Relaxed structures: Ia-3 Mg3P2(110) on F-43m SiC(110)

1 cell of Mg3P2(110) on 8 of SiC(110), with [1-1-1] along [1-1-2]; the film is strained by +2.8% and +2.8% in the plane and −1.5% along its normal. The learned potential PET-MAD placed the film on the substrate, for up to three pairs of terminations. DFT then relaxed up to 6 Å on each side of the interface, with the rest of the substrate held and the rest of the film rigid, and the same atoms of each slab alone.

The interface (96 C, 60 Mg, 40 P and 96 Si atoms), relaxed in r2SCAN+rVV10:
292
Lattice="6.1523 8.7007 0 -6.1523 8.7007 0 0 0 51.2" pbc="T T F"
C -0.002 1.129 6.704
C -3.079 5.48 6.704
C -0.002 5.48 6.704
C 3.074 5.479 6.704
C -3.079 9.83 6.704
C -0.002 9.83 6.704
C 3.074 9.83 6.704
C -0.002 14.18 6.704
Si -1.542 6.303 6.941
Si 1.534 6.303 6.941
Si -4.618 10.653 6.941
Si -1.542 10.653 6.941
Si 1.534 10.653 6.941
Si 4.611 10.653 6.941
Si -1.542 15.003 6.941
Si 1.534 15.003 6.941
Si -0.001 0.003 8.173
C -1.54 3.291 8.211
C 1.536 3.291 8.211
Si -3.077 4.353 8.173
Si -0.001 4.353 8.173
Si 3.075 4.353 8.173
C -4.616 7.641 8.211
C -1.54 7.641 8.211
C 1.536 7.641 8.211
C 4.612 7.641 8.211
Si -3.077 8.703 8.173
Si -0.001 8.703 8.173
Si 3.075 8.703 8.173
C -1.54 11.992 8.211
C 1.536 11.992 8.211
Si -0.001 13.054 8.173
C -0.002 1.085 9.755
Si 1.537 2.173 9.781
C -3.078 5.435 9.755
C -0.002 5.435 9.755
C 3.075 5.435 9.755
Si -1.539 6.523 9.781
Si 1.537 6.523 9.781
Si 4.613 6.523 9.781
C -3.078 9.785 9.755
C -0.002 9.785 9.755
C 3.075 9.785 9.755
Si -1.539 10.873 9.781
Si 1.537 10.873 9.781
Si 4.613 10.874 9.781
C -0.002 14.136 9.755
Si 1.537 15.224 9.781
Si -0.001 0.003 11.296
C -1.54 3.267 11.3
C 1.536 3.267 11.3
Si -3.077 4.353 11.296
Si -0.001 4.353 11.296
Si 3.075 4.353 11.296
C -4.616 7.617 11.3
C -1.54 7.617 11.3
C 1.536 7.617 11.3
C 4.613 7.617 11.3
Si -3.077 8.703 11.296
Si -0.001 8.703 11.296
Si 3.075 8.703 11.296
C -1.54 11.967 11.3
C 1.536 11.967 11.3
Si -0.001 13.053 11.296
C 0 1.088 12.834
Si -1.538 2.175 12.834
Si 1.538 2.175 12.834
C -3.076 5.438 12.834
C 0 5.438 12.834
C 3.076 5.438 12.834
Si -4.614 6.526 12.834
Si -1.538 6.526 12.834
Si 1.538 6.526 12.834
Si 4.614 6.526 12.834
C -3.076 9.788 12.834
C 0 9.788 12.834
C 3.076 9.788 12.834
Si -1.538 10.876 12.834
Si 1.538 10.876 12.834
C 0 14.139 12.834
Si 0 0 14.372
C -1.538 3.263 14.372
C 1.538 3.263 14.372
Si -3.076 4.35 14.372
Si 0 4.35 14.372
Si 3.076 4.35 14.372
C -4.614 7.613 14.372
C -1.538 7.613 14.372
C 1.538 7.613 14.372
C 4.614 7.613 14.372
Si -3.076 8.701 14.372
Si 0 8.701 14.372
Si 3.076 8.701 14.372
C -1.538 11.963 14.372
C 1.538 11.963 14.372
Si 0 13.051 14.372
C 0 1.088 15.911
Si -1.538 2.175 15.911
Si 1.538 2.175 15.911
C -3.076 5.438 15.911
C 0 5.438 15.911
C 3.076 5.438 15.911
Si -4.614 6.526 15.911
Si -1.538 6.526 15.911
Si 1.538 6.526 15.911
Si 4.614 6.526 15.911
C -3.076 9.788 15.911
C 0 9.788 15.911
C 3.076 9.788 15.911
Si -1.538 10.876 15.911
Si 1.538 10.876 15.911
C 0 14.139 15.911
Si 0 0 17.449
C -1.538 3.263 17.449
C 1.538 3.263 17.449
Si -3.076 4.35 17.449
Si 0 4.35 17.449
Si 3.076 4.35 17.449
C -4.614 7.613 17.449
C -1.538 7.613 17.449
C 1.538 7.613 17.449
C 4.614 7.613 17.449
Si -3.076 8.701 17.449
Si 0 8.701 17.449
Si 3.076 8.701 17.449
C -1.538 11.963 17.449
C 1.538 11.963 17.449
Si 0 13.051 17.449
C -0.001 1.088 18.995
Si -1.535 2.18 18.991
Si 1.533 2.178 18.987
C -3.075 5.445 18.983
C 0 5.435 18.998
C 3.077 5.446 18.983
Si -1.532 6.529 18.992
Si 1.531 6.528 18.991
C -3.075 9.796 18.983
C 0.001 9.786 18.995
C 3.075 9.796 18.982
Si -1.53 10.879 18.991
Si 1.531 10.882 18.991
C 0 14.14 18.992
Si -1.531 15.231 18.99
Si 1.534 15.229 18.987
Si 0.001 0.003 20.541
C -1.539 3.26 20.531
C 1.534 3.26 20.522
Si -0.004 4.353 20.549
C -4.614 7.614 20.522
C -1.529 7.604 20.527
C 1.534 7.606 20.533
C 4.616 7.613 20.529
Si -3.066 8.688 20.498
Si -0.001 8.705 20.547
Si 3.072 8.691 20.497
C -1.533 11.962 20.529
C 1.532 11.96 20.523
Si -3.074 13.039 20.494
Si 3.071 13.044 20.502
Si 0.003 13.058 20.542
C 3.068 9.811 22.047
C -0.002 1.106 22.102
Si -1.536 2.174 22.09
Si 1.534 2.17 22.073
C -0.003 5.444 22.12
C -3.073 5.468 22.055
C 3.077 5.461 22.05
Si -1.529 6.535 22.119
Si 1.522 6.518 22.095
C -3.069 9.817 22.051
C 0.005 9.804 22.104
Si -1.519 10.876 22.095
Si 1.527 10.89 22.11
C -0.001 14.164 22.098
Si -1.53 15.231 22.093
Si 1.531 15.229 22.078
Si -3.043 8.482 23.31
Si 3.054 8.499 23.313
Si -3.058 12.841 23.306
Si 3.056 12.835 23.317
C -1.554 3.272 23.593
C 1.557 3.285 23.562
Si -0.009 4.286 23.627
C -1.536 7.635 23.594
C 1.536 7.618 23.597
C -4.604 7.656 23.555
C 4.59 7.651 23.589
Si -0.016 8.659 23.622
C -1.53 11.992 23.594
C 1.548 11.989 23.576
Si 0.038 13.013 23.613
Si -0.002 17.36 23.613
Mg 1.487 2.598 25.571
Mg -4.547 7.021 25.567
Mg -1.701 2.655 25.673
Mg 1.108 7.054 25.66
Mg 4.546 7.134 25.722
Mg -1.24 11.535 25.711
P -0.102 13.838 25.722
P -0.112 0.625 25.806
P 0.11 9.421 25.758
P 0.038 4.79 25.876
Mg 1.87 9.526 27.544
P -3.047 11.201 27.526
P 2.848 7.11 27.625
Mg -1.528 8.936 27.602
Mg 1.439 13.471 27.622
Mg 1.835 4.725 27.816
Mg -1.566 5.209 27.801
P -3.281 7.074 27.759
Mg -4.706 9.261 27.894
P 3.21 11.664 27.884
Mg 4.635 6.979 29.44
Mg -1.532 11.571 29.539
P 0.122 9.496 29.566
Mg -1.143 2.599 29.697
P 0.106 4.924 29.745
Mg 1.36 7.247 29.809
P 0.076 13.6 29.788
P 0.049 0.323 29.96
Mg -4.472 6.916 30.036
Mg 1.691 11.523 30.057
Mg -1.592 5.146 31.707
P 3.175 6.873 31.66
Mg -1.22 9.217 31.704
Mg 1.692 4.633 31.776
P -2.71 11.44 31.846
P 3.479 11.44 31.846
Mg -4.459 9.548 31.916
P -2.973 7.309 32.029
Mg 4.555 9.033 31.984
Mg -1.224 13.661 31.982
P 0.071 5.137 33.746
Mg 1.729 7.237 33.709
Mg 1.685 11.34 33.652
P 0.093 0.565 33.928
Mg -4.785 6.952 33.862
P 0.091 9.268 33.931
Mg -1.18 2.882 33.996
Mg -1.544 11.299 34.15
P 0.117 13.399 34.112
Mg -1.501 7.191 34.206
P 3.16 11.226 35.83
Mg 1.412 4.876 35.875
Mg 4.642 8.986 35.941
Mg -4.371 9.503 35.874
P -3.293 7.096 36.012
P 2.894 7.096 36.013
Mg -1.503 13.904 36.082
Mg 1.406 9.32 36.153
P -2.988 11.664 36.198
Mg 1.779 13.389 36.151
Mg -1.508 6.99 37.822
P 0.118 0.79 37.911
Mg -1.543 2.884 37.877
Mg -1.181 11.296 38.032
P 0.092 4.917 38.095
P 0.093 13.618 38.097
Mg -4.787 7.238 38.161
Mg 1.725 6.95 38.317
P 0.069 9.045 38.282
Mg 1.693 2.843 38.371
P -2.957 6.87 39.992
Mg 4.894 9.201 40.022
Mg -1.636 13.86 40.01
Mg 1.685 13.312 40.099
Mg 1.719 9.542 40.209
P -2.677 11.439 40.168
P 3.453 11.448 40.166
Mg -1.189 4.964 40.34
P 3.16 7.319 40.338
Mg -1.563 9.051 40.303
Mg 1.69 2.569 41.992
Mg -4.486 7.22 41.967
P -0.005 13.841 42.058
P 0.043 0.539 42.264
Mg 1.411 7.013 42.289
P 0.161 9.36 42.298
Mg -1.21 11.592 42.345
Mg -1.54 2.602 42.503
P 0.199 4.699 42.499
Mg 4.587 7.186 42.625
Mg -1.731 8.896 43.84
Mg 1.581 13.439 43.923
Mg 2.164 9.512 44.061
Mg 2.283 4.778 44.195
Mg -1.656 5.122 44.178
P -3.008 11.117 44.176
P -3.342 7.046 44.287
Mg -4.649 9.213 44.31
P 2.863 7.142 44.396
P 3.204 11.71 44.534

The strained slab of Ia-3 Mg3P2(110) alone (60 Mg and 40 P atoms), relaxed in r2SCAN+rVV10:
100
Lattice="6.1523 8.7007 0 -6.1523 8.7007 0 0 0 33.6" pbc="T T F"
P 0.08 13.934 7.218
Mg 1.566 2.633 7.346
Mg -4.56 7.172 7.34
P 0.137 0.568 7.428
P 0.108 9.331 7.352
P 0.091 4.643 7.559
Mg 0.859 7.031 7.593
Mg -0.776 11.635 7.627
Mg -1.359 2.55 7.864
Mg 4.81 7.151 7.91
P -2.891 11.287 9.196
Mg -1.434 9.015 9.325
Mg 1.737 9.557 9.262
Mg 1.393 13.621 9.338
P 2.803 7.123 9.411
P -3.194 7.119 9.497
Mg 1.774 4.699 9.596
Mg -1.497 5.191 9.558
Mg -4.667 9.328 9.656
P 3.159 11.692 9.676
Mg 4.61 6.992 11.289
Mg -1.522 11.6 11.344
P 0.117 9.527 11.403
Mg -1.173 2.622 11.521
P 0.101 4.941 11.576
Mg 1.343 7.278 11.628
P 0.091 13.639 11.588
P 0.06 0.352 11.742
Mg -4.434 6.959 11.795
Mg 1.68 11.549 11.856
Mg -1.6 5.171 13.512
P 3.167 6.898 13.465
Mg -1.228 9.242 13.509
Mg 1.685 4.658 13.581
Mg -4.466 9.574 13.721
P -2.718 11.465 13.651
P 3.471 11.465 13.651
P -2.981 7.335 13.834
Mg 4.547 9.058 13.789
Mg -1.232 13.687 13.787
Mg 1.721 7.262 15.514
Mg 1.677 11.365 15.457
P 0.063 5.162 15.551
P 0.085 0.591 15.734
Mg -4.793 6.978 15.668
P 0.083 9.294 15.736
Mg -1.188 2.908 15.801
P 0.109 13.424 15.917
Mg -1.509 7.217 16.012
Mg -1.552 11.324 15.955
P 3.152 11.252 17.635
Mg 1.404 4.902 17.68
Mg 4.634 9.011 17.746
Mg -4.379 9.529 17.679
P -3.301 7.121 17.817
P 2.886 7.121 17.818
Mg -1.511 13.929 17.887
Mg 1.398 9.345 17.958
P -2.996 11.69 18.003
Mg 1.771 13.414 17.956
Mg -1.516 7.015 19.627
P 0.11 0.815 19.716
Mg -1.551 2.909 19.682
Mg -1.189 11.321 19.837
P 0.084 4.943 19.9
P 0.085 13.643 19.902
Mg -4.795 7.263 19.966
Mg 1.717 6.976 20.122
P 0.061 9.07 20.087
Mg 1.685 2.868 20.177
P -2.965 6.895 21.797
Mg 4.886 9.226 21.827
Mg -1.644 13.886 21.815
Mg 1.677 13.337 21.904
Mg 1.711 9.567 22.014
P -2.685 11.464 21.974
P 3.445 11.474 21.971
Mg -1.197 4.989 22.146
P 3.152 7.344 22.143
Mg -1.571 9.076 22.109
Mg 1.683 2.594 23.797
Mg -4.494 7.245 23.772
P -0.012 13.866 23.863
P 0.035 0.564 24.069
Mg 1.403 7.039 24.094
P 0.153 9.385 24.103
Mg -1.218 11.617 24.15
Mg -1.548 2.627 24.308
P 0.191 4.724 24.304
Mg 4.58 7.212 24.43
Mg -1.739 8.921 25.645
Mg 1.573 13.464 25.729
Mg 2.157 9.538 25.866
Mg 2.275 4.803 26
Mg -1.664 5.148 25.983
P -3.015 11.143 25.981
P -3.35 7.071 26.092
Mg -4.656 9.238 26.116
P 2.855 7.167 26.201
P 3.196 11.735 26.339

The interface (96 C, 60 Mg, 40 P and 96 Si atoms), relaxed in r2SCAN+rVV10:
292
Lattice="6.1523 8.7007 0 -6.1523 8.7007 0 0 0 51.2" pbc="T T F"
C -0.002 1.129 6.725
C -3.079 5.48 6.725
C -0.002 5.48 6.725
C 3.074 5.479 6.725
C -3.079 9.83 6.725
C -0.002 9.83 6.725
C 3.074 9.83 6.725
C -0.002 14.18 6.725
Si -1.542 6.303 6.962
Si 1.534 6.303 6.962
Si -4.618 10.653 6.962
Si -1.542 10.653 6.962
Si 1.534 10.653 6.962
Si 4.611 10.653 6.962
Si -1.542 15.003 6.962
Si 1.534 15.003 6.962
Si -0.001 0.003 8.194
C -1.54 3.291 8.231
C 1.536 3.291 8.231
Si -3.077 4.353 8.194
Si -0.001 4.353 8.194
Si 3.075 4.353 8.194
C -4.616 7.641 8.231
C -1.54 7.641 8.231
C 1.536 7.641 8.231
C 4.612 7.641 8.231
Si -3.077 8.703 8.194
Si -0.001 8.703 8.194
Si 3.075 8.703 8.194
C -1.54 11.992 8.231
C 1.536 11.992 8.231
Si -0.001 13.054 8.194
C -0.002 1.085 9.776
Si 1.537 2.173 9.802
C -3.078 5.435 9.776
C -0.002 5.435 9.776
C 3.075 5.435 9.776
Si -1.539 6.523 9.802
Si 1.537 6.523 9.802
Si 4.613 6.523 9.802
C -3.078 9.785 9.776
C -0.002 9.785 9.776
C 3.075 9.785 9.776
Si -1.539 10.873 9.802
Si 1.537 10.873 9.802
Si 4.613 10.874 9.802
C -0.002 14.136 9.776
Si 1.537 15.224 9.802
Si -0.001 0.003 11.316
C -1.54 3.267 11.32
C 1.536 3.267 11.32
Si -3.077 4.353 11.316
Si -0.001 4.353 11.316
Si 3.075 4.353 11.316
C -4.616 7.617 11.32
C -1.54 7.617 11.32
C 1.536 7.617 11.32
C 4.613 7.617 11.32
Si -3.077 8.703 11.316
Si -0.001 8.703 11.316
Si 3.075 8.703 11.316
C -1.54 11.967 11.32
C 1.536 11.967 11.32
Si -0.001 13.053 11.316
C 0 1.088 12.855
Si -1.538 2.175 12.855
Si 1.538 2.175 12.855
C -3.076 5.438 12.855
C 0 5.438 12.855
C 3.076 5.438 12.855
Si -4.614 6.526 12.855
Si -1.538 6.526 12.855
Si 1.538 6.526 12.855
Si 4.614 6.526 12.855
C -3.076 9.788 12.855
C 0 9.788 12.855
C 3.076 9.788 12.855
Si -1.538 10.876 12.855
Si 1.538 10.876 12.855
C 0 14.139 12.855
Si 0 0 14.393
C -1.538 3.263 14.393
C 1.538 3.263 14.393
Si -3.076 4.35 14.393
Si 0 4.35 14.393
Si 3.076 4.35 14.393
C -4.614 7.613 14.393
C -1.538 7.613 14.393
C 1.538 7.613 14.393
C 4.614 7.613 14.393
Si -3.076 8.701 14.393
Si 0 8.701 14.393
Si 3.076 8.701 14.393
C -1.538 11.963 14.393
C 1.538 11.963 14.393
Si 0 13.051 14.393
C 0 1.088 15.931
Si -1.538 2.175 15.931
Si 1.538 2.175 15.931
C -3.076 5.438 15.931
C 0 5.438 15.931
C 3.076 5.438 15.931
Si -4.614 6.526 15.931
Si -1.538 6.526 15.931
Si 1.538 6.526 15.931
Si 4.614 6.526 15.931
C -3.076 9.788 15.931
C 0 9.788 15.931
C 3.076 9.788 15.931
Si -1.538 10.876 15.931
Si 1.538 10.876 15.931
C 0 14.139 15.931
Si 0 0 17.469
C -1.538 3.263 17.469
C 1.538 3.263 17.469
Si -3.076 4.35 17.469
Si 0 4.35 17.469
Si 3.076 4.35 17.469
C -4.614 7.613 17.469
C -1.538 7.613 17.469
C 1.538 7.613 17.469
C 4.614 7.613 17.469
Si -3.076 8.701 17.469
Si 0 8.701 17.469
Si 3.076 8.701 17.469
C -1.538 11.963 17.469
C 1.538 11.963 17.469
Si 0 13.051 17.469
C -0.002 1.095 19.002
Si 1.541 2.18 19.009
C -3.077 5.439 19.014
C 0 5.446 19.004
C 3.077 5.434 19.018
Si -4.61 6.53 19.01
Si -1.544 6.529 19.01
Si 1.546 6.527 19.01
Si 4.608 6.53 19.012
C -3.078 9.789 19.015
C 0.002 9.796 19.005
C 3.075 9.787 19.016
Si -1.544 10.878 19.009
Si 1.547 10.881 19.014
Si 4.606 10.88 19.011
C -0.001 14.146 19.003
C -1.547 3.257 20.545
C 1.538 3.264 20.544
Si -0.009 4.34 20.519
C -4.615 7.613 20.546
C -1.54 7.615 20.548
C 1.547 7.606 20.548
C 4.609 7.606 20.547
Si 0.008 8.687 20.516
Si 6.145 8.694 20.52
C -1.54 11.956 20.549
Si 0 13.041 20.517
Si -3.073 4.358 20.564
Si -3.079 8.704 20.561
Si 3.08 8.706 20.568
C 1.542 11.964 20.554
Si -3.075 13.051 20.568
C -0.003 1.12 22.069
Si 1.542 2.18 22.101
C 3.085 5.441 22.138
C -3.075 5.465 22.118
C 0 5.468 22.072
Si -4.611 6.527 22.105
Si -1.548 6.532 22.109
Si 1.554 6.514 22.107
Si 4.604 6.534 22.134
C -3.081 9.808 22.121
C 0.013 9.808 22.074
C 3.076 9.805 22.129
Si -1.539 10.865 22.105
Si 1.559 10.883 22.124
Si 4.603 10.888 22.136
C -0.004 14.16 22.067
Si -0.021 4.134 23.331
Si 0.013 8.485 23.331
Si 0.017 12.848 23.333
Si -0.041 17.191 23.328
C -1.527 3.289 23.606
C 1.536 3.297 23.588
Si -3.036 4.324 23.641
C -4.647 7.64 23.589
C 1.537 7.613 23.603
C 4.611 7.628 23.611
C -1.537 7.662 23.605
Si -3.11 8.657 23.625
Si 3.093 8.652 23.642
C -1.502 11.961 23.611
C 1.549 12.005 23.619
Si -3.052 12.983 23.647
Mg 1.436 2.681 25.615
Mg 1.937 6.986 25.634
P -3.181 5.16 25.749
Mg -4.829 7.048 25.66
Mg -1.609 7.177 25.705
Mg -1.528 11.287 25.689
Mg 1.83 11.588 25.749
P -3.104 9.338 25.809
P 2.959 9.361 25.787
P 3.18 4.806 25.891
Mg -1.488 4.669 27.514
P 0.136 6.84 27.52
Mg 4.739 9.388 27.451
Mg -1.079 13.803 27.63
P 0.081 11.468 27.665
P 0.16 2.723 27.811
Mg 1.306 9.143 27.759
P 0.108 16.041 27.886
Mg 1.676 4.818 28.011
Mg -4.441 9.374 28.009
Mg -1.214 7.125 29.638
P 3.157 9.495 29.582
Mg -1.592 11.223 29.621
Mg 1.696 11.741 29.686
P -2.692 4.912 29.799
P -2.642 13.639 29.76
Mg -4.436 6.793 29.856
Mg 4.561 7.349 29.913
Mg -1.258 2.675 29.976
P -2.94 9.04 29.98
Mg 1.705 5.032 31.587
Mg 1.749 9.136 31.643
P 0.091 11.235 31.681
Mg -4.765 9.42 31.797
P 0.111 7.104 31.865
Mg -1.16 13.49 31.931
P 0.113 15.807 31.863
P 0.137 2.974 32.046
Mg -1.525 5.073 32.085
Mg -1.482 9.181 32.141
P 3.18 5.146 33.764
Mg -4.351 6.869 33.809
Mg 1.432 11.496 33.81
Mg 4.662 7.387 33.876
P -3.273 9.277 33.947
P 2.914 9.276 33.947
Mg -1.484 2.468 34.016
Mg 1.799 2.984 34.086
P -2.968 4.708 34.133
Mg 1.425 7.053 34.088
Mg -1.488 9.383 35.756
Mg -1.523 13.488 35.812
P 0.137 15.582 35.846
P 0.113 2.755 36.031
Mg -1.161 5.076 35.967
P 0.112 11.455 36.03
Mg -4.767 9.134 36.096
P 0.089 7.328 36.216
Mg 1.745 9.422 36.252
Mg 1.713 13.529 36.306
P -2.958 9.499 37.931
Mg -1.572 2.526 37.977
Mg 1.712 3.039 38.046
Mg 4.952 7.155 37.975
P -2.653 4.932 38.117
P 3.462 4.932 38.117
Mg 1.713 6.824 38.187
Mg -1.578 7.34 38.255
P 3.199 9.063 38.3
Mg -1.204 11.412 38.253
Mg 1.705 13.733 39.923
P 0.093 2.533 40.026
Mg -4.404 9.136 39.979
Mg 1.373 9.453 40.122
Mg -1.152 4.797 40.233
P 0.128 7.119 40.185
P 0.12 15.815 40.176
P 0.146 11.699 40.352
Mg -1.486 13.769 40.406
Mg 4.639 9.167 40.463
Mg 1.541 2.804 42.1
P -2.966 5.159 42.093
Mg 1.815 6.875 42.154
Mg -1.47 7.355 42.2
P -3.152 9.289 42.27
P 2.83 9.299 42.338
Mg -4.724 7.095 42.422
Mg -1.398 11.196 42.432
Mg 1.769 11.722 42.497
P 3.299 4.769 42.553
Mg 4.826 9.347 43.836
Mg -1.308 4.7 43.868
Mg -0.724 13.813 44.125
P 0.127 6.804 44.193
Mg 0.845 9.201 44.153
P 0.188 2.741 44.321
Mg 1.611 4.807 44.41
Mg -4.536 9.34 44.418
P 0.142 11.507 44.398
P 0.087 16.122 44.511

The strained slab of Ia-3 Mg3P2(110) alone (60 Mg and 40 P atoms), relaxed in r2SCAN+rVV10:
100
Lattice="6.1523 8.7007 0 -6.1523 8.7007 0 0 0 33.6" pbc="T T F"
P -2.932 5.227 7.234
P 2.859 9.356 7.384
Mg 1.514 2.734 7.467
P -3.32 9.268 7.482
P 3.169 4.636 7.608
Mg 2.267 6.988 7.59
Mg -1.65 7.347 7.625
Mg 2.162 11.729 7.717
Mg -4.562 6.964 7.839
Mg -1.715 11.13 7.927
Mg 4.6 9.402 9.156
Mg -1.534 4.809 9.281
P 0.213 6.906 9.288
Mg -1.19 13.811 9.449
P 0.064 2.754 9.52
Mg 1.417 9.226 9.499
P 0.17 11.568 9.483
P 0.024 16.063 9.723
Mg 1.717 4.776 9.79
Mg -4.454 9.439 9.811
Mg -1.17 7.17 11.447
P 3.177 9.536 11.444
Mg -1.553 11.262 11.481
P -2.678 4.96 11.622
P 3.494 4.952 11.621
Mg 1.733 11.759 11.573
Mg -4.449 6.824 11.685
Mg -1.233 2.713 11.763
Mg 4.538 7.377 11.772
P -2.937 9.077 11.797
Mg 1.702 5.057 13.42
Mg 1.745 9.16 13.477
P 0.088 11.26 13.514
Mg -4.769 9.445 13.63
P 0.108 7.129 13.699
P 0.11 15.832 13.697
Mg -1.164 13.515 13.764
P 0.133 2.998 13.88
Mg -1.528 5.098 13.918
Mg -1.485 9.206 13.975
P 3.177 5.171 15.598
Mg -4.355 6.894 15.642
Mg 1.428 11.521 15.643
Mg 4.659 7.412 15.709
Mg -1.487 2.493 15.85
P -3.276 9.301 15.78
P 2.911 9.301 15.781
Mg 1.796 3.008 15.92
Mg 1.422 7.078 15.921
P -2.971 4.733 15.966
Mg -1.492 9.408 17.59
Mg -1.527 13.513 17.645
P 0.134 15.607 17.68
Mg -1.164 5.101 17.8
P 0.11 2.78 17.865
Mg -4.77 9.159 17.929
P 0.108 11.48 17.863
P 0.085 7.352 18.05
Mg 1.741 9.447 18.085
Mg 1.709 13.554 18.14
Mg -1.575 2.55 19.811
Mg 4.948 7.18 19.809
P -2.961 9.524 19.764
Mg 1.709 3.064 19.88
P -2.657 4.957 19.951
P 3.458 4.957 19.95
Mg 1.71 6.849 20.02
Mg -1.581 7.365 20.088
P 3.195 9.088 20.133
Mg -1.207 11.437 20.087
Mg -4.407 9.16 21.813
Mg 1.702 13.758 21.756
P 0.09 2.558 21.86
P 0.124 7.143 22.019
Mg 1.37 9.478 21.956
P 0.117 15.84 22.009
Mg -1.155 4.822 22.067
P 0.142 11.724 22.185
Mg -1.489 13.793 22.24
Mg 4.636 9.192 22.296
Mg 1.538 2.829 23.933
P -2.97 5.183 23.926
Mg 1.811 6.899 23.988
Mg -1.473 7.38 24.034
P -3.155 9.314 24.103
P 2.827 9.324 24.172
Mg -4.727 7.12 24.255
Mg -1.401 11.22 24.266
Mg 1.766 11.747 24.33
P 3.296 4.794 24.387
Mg -1.312 4.725 25.701
Mg 4.822 9.371 25.67
P 0.124 6.829 26.026
Mg 0.841 9.226 25.987
Mg -0.728 13.837 25.958
P 0.185 2.766 26.155
Mg 1.607 4.832 26.243
P 0.138 11.532 26.231
Mg -4.539 9.364 26.252
P 0.084 16.147 26.344
